Relaxed structures from a DFT study of an adlayer of atomic P on Si-terminated MnP-type RhSi(011) (axes b < a < c)

They can include metastable forms and reference structures, such as a clean host or a free molecule. Learned potentials proposed many of the starting structures, and made any amorphous part.

A slab (P12Rh48Si48), relaxed in rev-vdW-DF2 with the first 48 atoms held:
108
Lattice="13.2151 0 0 -5.5688 11.9845 0 0 0 22.5" pbc="T T F"
Si 12.645 1.027 6
Si 5.431 1.414 6
Si 7.949 4.023 6
Si 0.735 4.41 6
Si 3.253 7.019 6
Si 9.255 7.406 6
Si -1.443 10.016 6
Si 4.559 10.403 6
Rh 10.353 0.718 6.726
Rh 1.421 2.201 6.726
Rh 5.657 3.714 6.726
Rh 9.94 5.197 6.726
Rh 0.961 6.71 6.726
Rh 5.244 8.194 6.726
Rh -3.735 9.707 6.726
Rh 0.548 11.19 6.726
Rh 3.475 0.243 6.992
Rh 7.711 1.756 6.992
Rh -1.221 3.239 6.992
Rh 3.015 4.752 6.992
Rh 7.298 6.235 6.992
Rh -1.681 7.748 6.992
Rh 2.602 9.231 6.992
Rh 6.838 10.744 6.992
Si 3.701 2.543 7.718
Si 9.702 2.93 7.718
Si -0.995 5.539 7.718
Si 5.006 5.926 7.718
Si 7.524 8.535 7.718
Si 0.31 8.922 7.718
Si 2.828 11.531 7.718
Si -4.386 11.918 7.718
Si 0.161 2.173 8.795
Si 6.162 2.559 8.795
Si 8.68 5.169 8.795
Si 1.466 5.556 8.795
Si 3.984 8.165 8.795
Si -3.23 8.552 8.795
Si -0.712 11.161 8.795
Si 5.289 11.548 8.795
Rh 6.848 0.35 9.521
Rh 11.084 1.863 9.521
Rh 2.152 3.346 9.521
Rh 6.388 4.859 9.521
Rh -2.544 6.343 9.521
Rh 1.692 7.856 9.521
Rh 5.975 9.339 9.521
Rh -3.004 10.852 9.521
Rh 4.223 1.402 9.776
Rh 8.447 2.937 9.832
Rh -0.479 4.385 9.76
Rh 3.761 5.916 9.772
Rh 8.044 7.388 9.785
Rh -0.942 8.911 9.787
Rh 3.35 10.395 9.756
Rh 7.574 11.897 9.763
Si 8.26 9.699 10.437
Si 9.117 0.717 10.454
Si 1.918 1.072 10.518
Si 4.443 3.692 10.537
Si 10.462 4.079 10.501
Si -0.27 6.696 10.454
Si 5.756 7.064 10.53
Si 1.05 10.073 10.503
Si 11.666 0.761 11.544
Si 0.911 3.415 11.628
Si 6.933 3.821 11.625
Si 9.454 6.349 11.64
Si 2.213 6.749 11.552
Si 4.775 9.353 11.603
Si -2.438 9.774 11.556
Si 5.659 0.42 11.659
Rh 2.465 9.078 12.215
Rh 3.356 0.124 12.269
Rh -1.355 3.048 12.268
Rh 2.908 4.552 12.293
Rh 7.167 6.114 12.342
Rh -1.741 7.557 12.319
Rh 6.827 10.565 12.295
Rh 7.669 1.558 12.38
Rh 0.251 5.595 12.439
Rh 4.114 11.526 12.436
Rh 8.813 8.567 12.457
Rh 9.19 4.045 12.618
Rh 4.482 7.124 12.576
Rh -0.236 10.049 12.628
Rh 0.684 1.111 12.68
Rh 5.027 2.675 12.707
Si 2.692 2.292 13.126
Si -2.02 5.188 13.235
Si 1.794 11.158 13.219
Si 9.968 1.865 13.335
Si 6.511 8.261 13.268
Si -4.09 10.899 13.339
Si 0.601 7.843 13.377
Si 5.198 4.965 13.514
P -2.881 8.462 14.308
P 5.63 11.489 14.307
P 12.114 1.628 14.417
P 3.14 5.753 14.365
P 2.659 7.96 14.436
P -1.919 10.546 14.43
P 6.566 2.292 14.503
P -1.287 6.816 14.645
P 8.095 0.708 14.719
P 7.248 9.956 14.656
P 8.163 3.844 14.849
P 6.947 5.641 14.756

A slab (P12Rh48Si48), relaxed in rev-vdW-DF2 with the first 48 atoms held:
108
Lattice="13.2151 0 0 -5.5688 11.9845 0 0 0 22.5" pbc="T T F"
Si 12.645 1.027 6
Si 5.431 1.414 6
Si 7.949 4.023 6
Si 0.735 4.41 6
Si 3.253 7.019 6
Si 9.255 7.406 6
Si -1.443 10.016 6
Si 4.559 10.403 6
Rh 10.353 0.718 6.726
Rh 1.421 2.201 6.726
Rh 5.657 3.714 6.726
Rh 9.94 5.197 6.726
Rh 0.961 6.71 6.726
Rh 5.244 8.194 6.726
Rh -3.735 9.707 6.726
Rh 0.548 11.19 6.726
Rh 3.475 0.243 6.992
Rh 7.711 1.756 6.992
Rh -1.221 3.239 6.992
Rh 3.015 4.752 6.992
Rh 7.298 6.235 6.992
Rh -1.681 7.748 6.992
Rh 2.602 9.231 6.992
Rh 6.838 10.744 6.992
Si 3.701 2.543 7.718
Si 9.702 2.93 7.718
Si -0.995 5.539 7.718
Si 5.006 5.926 7.718
Si 7.524 8.535 7.718
Si 0.31 8.922 7.718
Si 2.828 11.531 7.718
Si -4.386 11.918 7.718
Si 0.161 2.173 8.795
Si 6.162 2.559 8.795
Si 8.68 5.169 8.795
Si 1.466 5.556 8.795
Si 3.984 8.165 8.795
Si -3.23 8.552 8.795
Si -0.712 11.161 8.795
Si 5.289 11.548 8.795
Rh 6.848 0.35 9.521
Rh 11.084 1.863 9.521
Rh 2.152 3.346 9.521
Rh 6.388 4.859 9.521
Rh -2.544 6.343 9.521
Rh 1.692 7.856 9.521
Rh 5.975 9.339 9.521
Rh -3.004 10.852 9.521
Rh 4.224 1.405 9.781
Rh 8.452 2.94 9.832
Rh -0.472 4.401 9.801
Rh 3.768 5.912 9.803
Rh 8.051 7.393 9.793
Rh -0.939 8.92 9.787
Rh 3.346 10.392 9.785
Rh 7.576 11.904 9.768
Si -0.265 6.713 10.444
Si 8.262 9.707 10.448
Si 9.122 0.726 10.461
Si 1.923 1.074 10.521
Si 4.443 3.687 10.521
Si 10.464 4.076 10.541
Si 5.771 7.067 10.499
Si 1.046 10.078 10.516
Si 2.243 6.759 11.533
Si 11.668 0.797 11.555
Si 0.941 3.387 11.618
Si 6.963 3.835 11.617
Si 4.779 9.388 11.619
Si -2.443 9.782 11.561
Si 5.673 0.435 11.656
Si 9.47 6.363 11.658
Rh 3.359 0.119 12.269
Rh 7.136 6.149 12.343
Rh -1.696 7.567 12.304
Rh 2.436 9.072 12.286
Rh 6.831 10.59 12.303
Rh 7.691 1.594 12.385
Rh -1.337 3.062 12.364
Rh 2.953 4.601 12.441
Rh 4.108 11.53 12.445
Rh 0.316 5.549 12.47
Rh 8.815 8.576 12.47
Rh 4.447 7.141 12.569
Rh -0.221 10.105 12.636
Rh 0.694 1.127 12.701
Rh 5.018 2.633 12.65
Rh 9.206 4.107 12.67
Si 2.704 2.291 13.156
Si 1.814 11.207 13.245
Si 9.96 1.887 13.333
Si 5.205 4.942 13.306
Si -1.968 5.239 13.3
Si 0.556 7.881 13.314
Si 6.503 8.285 13.28
Si -4.109 10.929 13.362
P 1.897 5.672 14.281
P -2.901 8.537 14.329
P 5.607 11.509 14.323
P 12.177 1.615 14.431
P 2.819 7.733 14.374
P -1.97 10.619 14.445
P 6.542 2.33 14.502
P 8.106 0.792 14.736
P -1.305 6.998 14.675
P 7.218 9.976 14.672
P 8.053 3.953 14.841
P 6.719 5.686 14.773

A slab (P12Rh48Si48), relaxed in rev-vdW-DF2 with the first 48 atoms held:
108
Lattice="13.2151 0 0 -5.5688 11.9845 0 0 0 22.5" pbc="T T F"
Si 12.645 1.027 6
Si 5.431 1.414 6
Si 7.949 4.023 6
Si 0.735 4.41 6
Si 3.253 7.019 6
Si 9.255 7.406 6
Si -1.443 10.016 6
Si 4.559 10.403 6
Rh 10.353 0.718 6.726
Rh 1.421 2.201 6.726
Rh 5.657 3.714 6.726
Rh 9.94 5.197 6.726
Rh 0.961 6.71 6.726
Rh 5.244 8.194 6.726
Rh -3.735 9.707 6.726
Rh 0.548 11.19 6.726
Rh 3.475 0.243 6.992
Rh 7.711 1.756 6.992
Rh -1.221 3.239 6.992
Rh 3.015 4.752 6.992
Rh 7.298 6.235 6.992
Rh -1.681 7.748 6.992
Rh 2.602 9.231 6.992
Rh 6.838 10.744 6.992
Si 3.701 2.543 7.718
Si 9.702 2.93 7.718
Si -0.995 5.539 7.718
Si 5.006 5.926 7.718
Si 7.524 8.535 7.718
Si 0.31 8.922 7.718
Si 2.828 11.531 7.718
Si -4.386 11.918 7.718
Si 0.161 2.173 8.795
Si 6.162 2.559 8.795
Si 8.68 5.169 8.795
Si 1.466 5.556 8.795
Si 3.984 8.165 8.795
Si -3.23 8.552 8.795
Si -0.712 11.161 8.795
Si 5.289 11.548 8.795
Rh 6.848 0.35 9.521
Rh 11.084 1.863 9.521
Rh 2.152 3.346 9.521
Rh 6.388 4.859 9.521
Rh -2.544 6.343 9.521
Rh 1.692 7.856 9.521
Rh 5.975 9.339 9.521
Rh -3.004 10.852 9.521
Rh 4.237 1.425 9.79
Rh -0.455 4.414 9.757
Rh 3.762 5.935 9.805
Rh 8.057 7.424 9.804
Rh -0.934 8.895 9.809
Rh 3.335 10.379 9.787
Rh 7.581 11.924 9.819
Rh 8.455 2.924 9.852
Si 1.957 1.094 10.504
Si 4.393 3.744 10.528
Si 10.474 4.11 10.454
Si -0.263 6.687 10.542
Si 5.781 7.094 10.494
Si 8.224 9.729 10.507
Si 1.07 10.05 10.541
Si 9.115 0.683 10.589
Si 5.687 0.445 11.619
Si 11.63 0.802 11.6
Si 1.023 3.45 11.601
Si 6.916 3.79 11.613
Si 9.496 6.414 11.607
Si 2.255 6.782 11.619
Si 4.804 9.464 11.626
Si -2.409 9.8 11.556
Rh -1.299 3.158 12.193
Rh 3.365 0.089 12.326
Rh 2.946 4.599 12.434
Rh 7.198 6.147 12.355
Rh 4.963 2.532 12.537
Rh 9.196 4.054 12.488
Rh 4.466 7.076 12.519
Rh -1.786 7.651 12.533
Rh 8.808 8.604 12.549
Rh 2.545 9.154 12.516
Rh 6.778 10.625 12.487
Rh 0.662 1.123 12.563
Rh 7.665 1.63 12.57
Rh 0.264 5.638 12.707
Rh -0.165 10.146 12.688
Rh 4.187 11.687 12.801
Si 0.566 7.922 13.147
Si -4.117 10.917 13.245
Si 1.857 11.331 13.19
Si 2.682 2.257 13.329
Si 5.231 4.923 13.326
Si -2.048 5.35 13.293
Si 6.485 8.294 13.309
Si 10.074 2.027 13.426
P -0.672 2.139 14.279
P -2.85 8.783 14.33
P 7.985 5.289 14.394
P 3.557 8 14.443
P -1.942 10.841 14.417
P 6.251 2.125 14.452
P 5.579 10.823 14.5
P 2.328 3.976 14.734
P 0.149 4.195 14.789
P 9.867 4.3 14.896
P 6.266 4.226 15.283
P 5.495 8.751 15.313

A slab (P16Rh48Si48), relaxed in rev-vdW-DF2 with the first 48 atoms held:
112
Lattice="13.2151 0 0 -5.5688 11.9845 0 0 0 22.5" pbc="T T F"
Si 12.645 1.027 6
Si 5.431 1.414 6
Si 7.949 4.023 6
Si 0.735 4.41 6
Si 3.253 7.019 6
Si 9.255 7.406 6
Si -1.443 10.016 6
Si 4.559 10.403 6
Rh 10.353 0.718 6.726
Rh 1.421 2.201 6.726
Rh 5.657 3.714 6.726
Rh 9.94 5.197 6.726
Rh 0.961 6.71 6.726
Rh 5.244 8.194 6.726
Rh -3.735 9.707 6.726
Rh 0.548 11.19 6.726
Rh 3.475 0.243 6.992
Rh 7.711 1.756 6.992
Rh -1.221 3.239 6.992
Rh 3.015 4.752 6.992
Rh 7.298 6.235 6.992
Rh -1.681 7.748 6.992
Rh 2.602 9.231 6.992
Rh 6.838 10.744 6.992
Si 3.701 2.543 7.718
Si 9.702 2.93 7.718
Si -0.995 5.539 7.718
Si 5.006 5.926 7.718
Si 7.524 8.535 7.718
Si 0.31 8.922 7.718
Si 2.828 11.531 7.718
Si -4.386 11.918 7.718
Si 0.161 2.173 8.795
Si 6.162 2.559 8.795
Si 8.68 5.169 8.795
Si 1.466 5.556 8.795
Si 3.984 8.165 8.795
Si -3.23 8.552 8.795
Si -0.712 11.161 8.795
Si 5.289 11.548 8.795
Rh 6.848 0.35 9.521
Rh 11.084 1.863 9.521
Rh 2.152 3.346 9.521
Rh 6.388 4.859 9.521
Rh -2.544 6.343 9.521
Rh 1.692 7.856 9.521
Rh 5.975 9.339 9.521
Rh -3.004 10.852 9.521
Rh 4.232 1.395 9.79
Rh 8.455 2.953 9.773
Rh -0.465 4.415 9.783
Rh 3.766 5.928 9.796
Rh 8.057 7.412 9.833
Rh -0.954 8.9 9.81
Rh 3.344 10.376 9.789
Rh 7.584 11.937 9.784
Si 9.094 0.73 10.426
Si 1.983 1.065 10.497
Si 4.407 3.721 10.499
Si 10.444 4.119 10.483
Si 5.788 7.055 10.515
Si 8.257 9.719 10.502
Si 1.077 10.032 10.513
Si -0.268 6.703 10.575
Si 11.562 0.799 11.548
Si 5.6 0.274 11.645
Si 0.978 3.42 11.576
Si 6.905 3.806 11.586
Si 9.468 6.416 11.636
Si 2.24 6.748 11.639
Si 4.758 9.322 11.575
Si -2.437 9.768 11.66
Rh 7.599 1.57 12.221
Rh -1.383 3.088 12.234
Rh 6.709 10.631 12.292
Rh 3.283 0.055 12.4
Rh 2.971 4.542 12.36
Rh 7.202 6.123 12.442
Rh -1.775 7.543 12.439
Rh 4.024 11.482 12.437
Rh 0.618 1.164 12.46
Rh 4.954 2.477 12.483
Rh 2.538 9.047 12.488
Rh -0.149 10 12.525
Rh 9.168 4.022 12.563
Rh 4.505 7.043 12.566
Rh 8.768 8.604 12.584
Rh 0.271 5.519 12.661
Si -4.34 10.992 13.216
Si 9.854 1.824 13.258
Si 2.686 2.235 13.294
Si 5.236 4.821 13.318
Si -2.03 5.301 13.284
Si 6.456 8.35 13.344
Si 0.635 7.808 13.368
Si 1.794 11.304 13.396
P -0.541 2.186 14.241
P 5.461 11.137 14.228
P 6.497 1.948 14.256
P 7.941 5.152 14.421
P 3.621 8.171 14.41
P 2.369 3.976 14.689
P -1.906 7.761 14.849
P 0.216 4.239 14.904
P 9.911 4.385 14.939
P -3.667 9.082 14.851
P -0.214 9.124 14.948
P -2.956 11.175 14.892
P 10.853 1.223 15.253
P 6.266 3.985 15.279
P 5.465 9.172 15.296
P 6.847 0.251 15.452

A slab (P16Rh48Si48), relaxed in rev-vdW-DF2 with the first 48 atoms held:
112
Lattice="13.2151 0 0 -5.5688 11.9845 0 0 0 22.5" pbc="T T F"
Si 12.645 1.027 6
Si 5.431 1.414 6
Si 7.949 4.023 6
Si 0.735 4.41 6
Si 3.253 7.019 6
Si 9.255 7.406 6
Si -1.443 10.016 6
Si 4.559 10.403 6
Rh 10.353 0.718 6.726
Rh 1.421 2.201 6.726
Rh 5.657 3.714 6.726
Rh 9.94 5.197 6.726
Rh 0.961 6.71 6.726
Rh 5.244 8.194 6.726
Rh -3.735 9.707 6.726
Rh 0.548 11.19 6.726
Rh 3.475 0.243 6.992
Rh 7.711 1.756 6.992
Rh -1.221 3.239 6.992
Rh 3.015 4.752 6.992
Rh 7.298 6.235 6.992
Rh -1.681 7.748 6.992
Rh 2.602 9.231 6.992
Rh 6.838 10.744 6.992
Si 3.701 2.543 7.718
Si 9.702 2.93 7.718
Si -0.995 5.539 7.718
Si 5.006 5.926 7.718
Si 7.524 8.535 7.718
Si 0.31 8.922 7.718
Si 2.828 11.531 7.718
Si -4.386 11.918 7.718
Si 0.161 2.173 8.795
Si 6.162 2.559 8.795
Si 8.68 5.169 8.795
Si 1.466 5.556 8.795
Si 3.984 8.165 8.795
Si -3.23 8.552 8.795
Si -0.712 11.161 8.795
Si 5.289 11.548 8.795
Rh 6.848 0.35 9.521
Rh 11.084 1.863 9.521
Rh 2.152 3.346 9.521
Rh 6.388 4.859 9.521
Rh -2.544 6.343 9.521
Rh 1.692 7.856 9.521
Rh 5.975 9.339 9.521
Rh -3.004 10.852 9.521
Rh 4.24 1.408 9.78
Rh 8.453 2.948 9.847
Rh -0.463 4.417 9.79
Rh 3.766 5.939 9.806
Rh 8.059 7.407 9.807
Rh -0.951 8.894 9.81
Rh 3.347 10.389 9.819
Rh 7.591 11.928 9.793
Si 9.087 0.739 10.487
Si 1.974 1.079 10.491
Si 4.407 3.74 10.486
Si 10.464 4.118 10.511
Si 5.797 7.062 10.509
Si 8.246 9.712 10.505
Si 1.06 10.038 10.525
Si -0.284 6.703 10.596
Si 5.679 0.36 11.617
Si 11.618 0.803 11.555
Si 0.999 3.435 11.588
Si 6.949 3.816 11.622
Si 9.517 6.424 11.628
Si 2.242 6.755 11.635
Si 4.777 9.345 11.592
Si -2.465 9.774 11.595
Rh -1.326 3.081 12.269
Rh 6.769 10.636 12.33
Rh 3.363 0.06 12.363
Rh 2.976 4.568 12.385
Rh 7.218 6.137 12.428
Rh 0.687 1.123 12.526
Rh 7.681 1.576 12.479
Rh 4.965 2.51 12.457
Rh -1.739 7.627 12.541
Rh 8.787 8.556 12.543
Rh 4.078 11.486 12.452
Rh 9.222 4.051 12.618
Rh 4.501 7.079 12.554
Rh 2.507 9.049 12.559
Rh -0.152 10.102 12.61
Rh 0.271 5.548 12.717
Si 9.964 1.862 13.327
Si 2.694 2.234 13.264
Si 5.231 4.887 13.319
Si -2.024 5.345 13.32
Si 6.485 8.367 13.339
Si -4.209 10.912 13.285
Si 1.829 11.238 13.34
Si 0.589 7.835 13.354
P -0.442 2.199 14.268
P 5.522 11.143 14.26
P 7.978 5.21 14.398
P 6.014 2.195 14.479
P 3.659 8.136 14.46
P -3.121 8.229 14.629
P -1.355 11.167 14.571
P 2.49 3.936 14.72
P -0.914 8.864 14.777
P 7.673 0.879 14.89
P 0.337 4.241 14.921
P 9.929 4.505 15.027
P 10.973 1.232 15.3
P 5.507 9.155 15.311
P -3.374 10.382 15.301
P 6.239 4.211 15.361

A slab (P16Rh48Si48), relaxed in rev-vdW-DF2 with the first 48 atoms held:
112
Lattice="13.2151 0 0 -5.5688 11.9845 0 0 0 22.5" pbc="T T F"
Si 12.645 1.027 6
Si 5.431 1.414 6
Si 7.949 4.023 6
Si 0.735 4.41 6
Si 3.253 7.019 6
Si 9.255 7.406 6
Si -1.443 10.016 6
Si 4.559 10.403 6
Rh 10.353 0.718 6.726
Rh 1.421 2.201 6.726
Rh 5.657 3.714 6.726
Rh 9.94 5.197 6.726
Rh 0.961 6.71 6.726
Rh 5.244 8.194 6.726
Rh -3.735 9.707 6.726
Rh 0.548 11.19 6.726
Rh 3.475 0.243 6.992
Rh 7.711 1.756 6.992
Rh -1.221 3.239 6.992
Rh 3.015 4.752 6.992
Rh 7.298 6.235 6.992
Rh -1.681 7.748 6.992
Rh 2.602 9.231 6.992
Rh 6.838 10.744 6.992
Si 3.701 2.543 7.718
Si 9.702 2.93 7.718
Si -0.995 5.539 7.718
Si 5.006 5.926 7.718
Si 7.524 8.535 7.718
Si 0.31 8.922 7.718
Si 2.828 11.531 7.718
Si -4.386 11.918 7.718
Si 0.161 2.173 8.795
Si 6.162 2.559 8.795
Si 8.68 5.169 8.795
Si 1.466 5.556 8.795
Si 3.984 8.165 8.795
Si -3.23 8.552 8.795
Si -0.712 11.161 8.795
Si 5.289 11.548 8.795
Rh 6.848 0.35 9.521
Rh 11.084 1.863 9.521
Rh 2.152 3.346 9.521
Rh 6.388 4.859 9.521
Rh -2.544 6.343 9.521
Rh 1.692 7.856 9.521
Rh 5.975 9.339 9.521
Rh -3.004 10.852 9.521
Rh 4.233 1.411 9.751
Rh 8.457 2.943 9.818
Rh -0.47 4.414 9.783
Rh 3.757 5.906 9.787
Rh 8.058 7.41 9.822
Rh -0.953 8.887 9.799
Rh 3.367 10.409 9.775
Rh 7.574 11.914 9.839
Si 9.112 0.721 10.489
Si 1.949 1.097 10.457
Si 4.443 3.704 10.528
Si 10.456 4.117 10.516
Si 5.776 7.056 10.517
Si 8.212 9.71 10.536
Si 1.09 10.051 10.475
Si -0.271 6.696 10.598
Si 5.69 0.403 11.567
Si 11.61 0.805 11.593
Si 0.991 3.466 11.583
Si 6.964 3.852 11.605
Si 9.556 6.463 11.64
Si 2.294 6.766 11.643
Si -2.477 9.736 11.552
Si 4.762 9.393 11.653
Rh 3.398 0.081 12.223
Rh -1.321 3.093 12.279
Rh 2.406 9.104 12.282
Rh 7.639 1.632 12.404
Rh 3.002 4.583 12.395
Rh 0.698 1.14 12.544
Rh 7.284 6.168 12.454
Rh 4.573 7.104 12.515
Rh -0.217 10.079 12.492
Rh 6.795 10.647 12.516
Rh 4.042 11.541 12.539
Rh 9.246 4.069 12.64
Rh -1.713 7.627 12.56
Rh 8.835 8.616 12.582
Rh 4.981 2.589 12.657
Rh 0.304 5.556 12.721
Si 2.684 2.21 13.166
Si 9.937 1.886 13.329
Si 5.328 4.922 13.331
Si -1.995 5.372 13.329
Si 0.682 7.867 13.312
Si 6.458 8.296 13.297
Si -4.131 10.985 13.318
Si 1.751 11.294 13.334
P -0.396 2.255 14.283
P -1.237 11.223 14.309
P 6.479 2.052 14.356
P 8.009 5.229 14.441
P 5.268 11.29 14.495
P 2.514 4.504 14.732
P -2.982 8.404 14.674
P -0.759 8.935 14.76
P 6.872 9.863 14.889
P 0.318 4.308 14.972
P 9.97 4.56 15.044
P 3.57 2.497 15.154
P 6.222 0.041 15.349
P 10.992 1.379 15.344
P 6.314 4.144 15.358
P -3.188 10.586 15.35

A slab (P16Rh48Si48), relaxed in rev-vdW-DF2 with the first 48 atoms held:
112
Lattice="13.2151 0 0 -5.5688 11.9845 0 0 0 22.5" pbc="T T F"
Si 12.645 1.027 6
Si 5.431 1.414 6
Si 7.949 4.023 6
Si 0.735 4.41 6
Si 3.253 7.019 6
Si 9.255 7.406 6
Si -1.443 10.016 6
Si 4.559 10.403 6
Rh 10.353 0.718 6.726
Rh 1.421 2.201 6.726
Rh 5.657 3.714 6.726
Rh 9.94 5.197 6.726
Rh 0.961 6.71 6.726
Rh 5.244 8.194 6.726
Rh -3.735 9.707 6.726
Rh 0.548 11.19 6.726
Rh 3.475 0.243 6.992
Rh 7.711 1.756 6.992
Rh -1.221 3.239 6.992
Rh 3.015 4.752 6.992
Rh 7.298 6.235 6.992
Rh -1.681 7.748 6.992
Rh 2.602 9.231 6.992
Rh 6.838 10.744 6.992
Si 3.701 2.543 7.718
Si 9.702 2.93 7.718
Si -0.995 5.539 7.718
Si 5.006 5.926 7.718
Si 7.524 8.535 7.718
Si 0.31 8.922 7.718
Si 2.828 11.531 7.718
Si -4.386 11.918 7.718
Si 0.161 2.173 8.795
Si 6.162 2.559 8.795
Si 8.68 5.169 8.795
Si 1.466 5.556 8.795
Si 3.984 8.165 8.795
Si -3.23 8.552 8.795
Si -0.712 11.161 8.795
Si 5.289 11.548 8.795
Rh 6.848 0.35 9.521
Rh 11.084 1.863 9.521
Rh 2.152 3.346 9.521
Rh 6.388 4.859 9.521
Rh -2.544 6.343 9.521
Rh 1.692 7.856 9.521
Rh 5.975 9.339 9.521
Rh -3.004 10.852 9.521
Rh 4.231 1.413 9.791
Rh 8.462 2.945 9.798
Rh -0.453 4.406 9.835
Rh 3.744 5.908 9.798
Rh 8.06 7.409 9.817
Rh -0.952 8.903 9.782
Rh 3.367 10.408 9.776
Rh 7.566 11.921 9.815
Si 9.126 0.729 10.479
Si 1.935 1.085 10.513
Si 4.404 3.74 10.509
Si 10.508 4.065 10.53
Si 5.767 7.061 10.519
Si 8.204 9.737 10.496
Si 1.088 10.048 10.493
Si -0.283 6.721 10.554
Si 5.668 0.361 11.575
Si 11.645 0.856 11.631
Si 1.035 3.441 11.635
Si 6.957 3.817 11.59
Si 9.535 6.412 11.594
Si 2.319 6.763 11.646
Si -2.484 9.778 11.552
Si 4.767 9.372 11.659
Rh 7.662 1.611 12.35
Rh 2.409 9.1 12.286
Rh 3.381 0.084 12.38
Rh 7.26 6.082 12.421
Rh 4.992 2.499 12.455
Rh -1.285 3.087 12.486
Rh 3.059 4.603 12.484
Rh 4.594 7.103 12.531
Rh -1.728 7.635 12.505
Rh 8.772 8.539 12.48
Rh -0.221 10.085 12.532
Rh 6.798 10.635 12.48
Rh 4.045 11.52 12.502
Rh 0.747 1.148 12.628
Rh 9.257 4.086 12.567
Rh 0.279 5.574 12.603
Si 9.893 1.893 13.339
Si 2.745 2.247 13.295
Si 0.676 7.865 13.256
Si 6.491 8.251 13.314
Si -4.141 10.911 13.29
Si 1.758 11.312 13.328
Si 5.309 4.864 13.379
Si -2.153 5.428 13.518
P 6.383 2.059 14.298
P 8.161 5.114 14.36
P -1.291 11.109 14.405
P -0.421 1.969 14.483
P -3.167 8.236 14.452
P 5.112 11.214 14.512
P -0.821 8.729 14.715
P -0.562 4.17 14.819
P 1.353 5.242 14.796
P 3.031 3.806 14.86
P 6.808 9.895 14.858
P 6.301 0.078 15.336
P 6.346 4.12 15.344
P 10.823 1.258 15.38
P -3.336 10.358 15.365
P 9.867 6.137 15.451

A slab (P20Rh48Si48), relaxed in rev-vdW-DF2 with the first 48 atoms held:
116
Lattice="13.2151 0 0 -5.5688 11.9845 0 0 0 22.5" pbc="T T F"
Si 12.645 1.027 6
Si 5.431 1.414 6
Si 7.949 4.023 6
Si 0.735 4.41 6
Si 3.253 7.019 6
Si 9.255 7.406 6
Si -1.443 10.016 6
Si 4.559 10.403 6
Rh 10.353 0.718 6.726
Rh 1.421 2.201 6.726
Rh 5.657 3.714 6.726
Rh 9.94 5.197 6.726
Rh 0.961 6.71 6.726
Rh 5.244 8.194 6.726
Rh -3.735 9.707 6.726
Rh 0.548 11.19 6.726
Rh 3.475 0.243 6.992
Rh 7.711 1.756 6.992
Rh -1.221 3.239 6.992
Rh 3.015 4.752 6.992
Rh 7.298 6.235 6.992
Rh -1.681 7.748 6.992
Rh 2.602 9.231 6.992
Rh 6.838 10.744 6.992
Si 3.701 2.543 7.718
Si 9.702 2.93 7.718
Si -0.995 5.539 7.718
Si 5.006 5.926 7.718
Si 7.524 8.535 7.718
Si 0.31 8.922 7.718
Si 2.828 11.531 7.718
Si -4.386 11.918 7.718
Si 0.161 2.173 8.795
Si 6.162 2.559 8.795
Si 8.68 5.169 8.795
Si 1.466 5.556 8.795
Si 3.984 8.165 8.795
Si -3.23 8.552 8.795
Si -0.712 11.161 8.795
Si 5.289 11.548 8.795
Rh 6.848 0.35 9.521
Rh 11.084 1.863 9.521
Rh 2.152 3.346 9.521
Rh 6.388 4.859 9.521
Rh -2.544 6.343 9.521
Rh 1.692 7.856 9.521
Rh 5.975 9.339 9.521
Rh -3.004 10.852 9.521
Rh 4.254 1.431 9.757
Rh 8.44 2.914 9.823
Rh -0.465 4.409 9.773
Rh 3.737 5.922 9.777
Rh 8.073 7.431 9.796
Rh -0.951 8.897 9.805
Rh 3.375 10.405 9.822
Rh 7.578 11.913 9.821
Si 5.772 7.089 10.409
Si 9.092 0.72 10.527
Si 1.952 1.088 10.474
Si 4.387 3.739 10.472
Si 10.446 4.093 10.46
Si 8.214 9.723 10.538
Si 1.108 10.042 10.456
Si -0.279 6.685 10.586
Si 5.649 0.329 11.621
Si 11.597 0.718 11.601
Si 0.963 3.39 11.597
Si 6.884 3.699 11.582
Si 9.469 6.369 11.596
Si 2.153 6.737 11.647
Si 4.793 9.385 11.632
Si -2.484 9.717 11.616
Rh 3.31 0.103 12.166
Rh -1.378 3.05 12.193
Rh 7.163 6.088 12.218
Rh 4.954 2.535 12.449
Rh 2.907 4.519 12.409
Rh 4.425 7.04 12.379
Rh -0.265 9.998 12.398
Rh 7.564 1.484 12.517
Rh 9.099 3.993 12.534
Rh -1.781 7.476 12.486
Rh 2.491 9.043 12.464
Rh 6.788 10.547 12.479
Rh 0.66 1.119 12.563
Rh 8.815 8.537 12.56
Rh 4.099 11.519 12.551
Rh 0.255 5.519 12.692
Si 5.162 4.972 13.198
Si -2.073 5.204 13.233
Si 6.462 8.19 13.239
Si 9.904 1.889 13.28
Si 2.726 2.16 13.295
Si -4.073 10.96 13.285
Si 1.786 11.136 13.341
Si 0.51 7.897 13.42
P -0.49 2.267 14.252
P 7.828 5.224 14.25
P 3.612 8.017 14.349
P -0.806 10.374 14.61
P 2.377 4.534 14.739
P 7.05 1.46 14.841
P 5.202 2.657 14.769
P -1.954 7.367 14.92
P -3.725 8.643 14.892
P 6.512 10.515 14.876
P 4.634 11.607 14.912
P 0.198 4.33 14.957
P 9.751 4.531 14.954
P 5.623 8.5 15.319
P 10.811 1.723 15.398
P 5.938 4.695 15.371
P -2.984 10.647 15.362
P 0.982 11.411 15.547
P 3.072 2.471 15.563
P -0.159 8.461 15.627
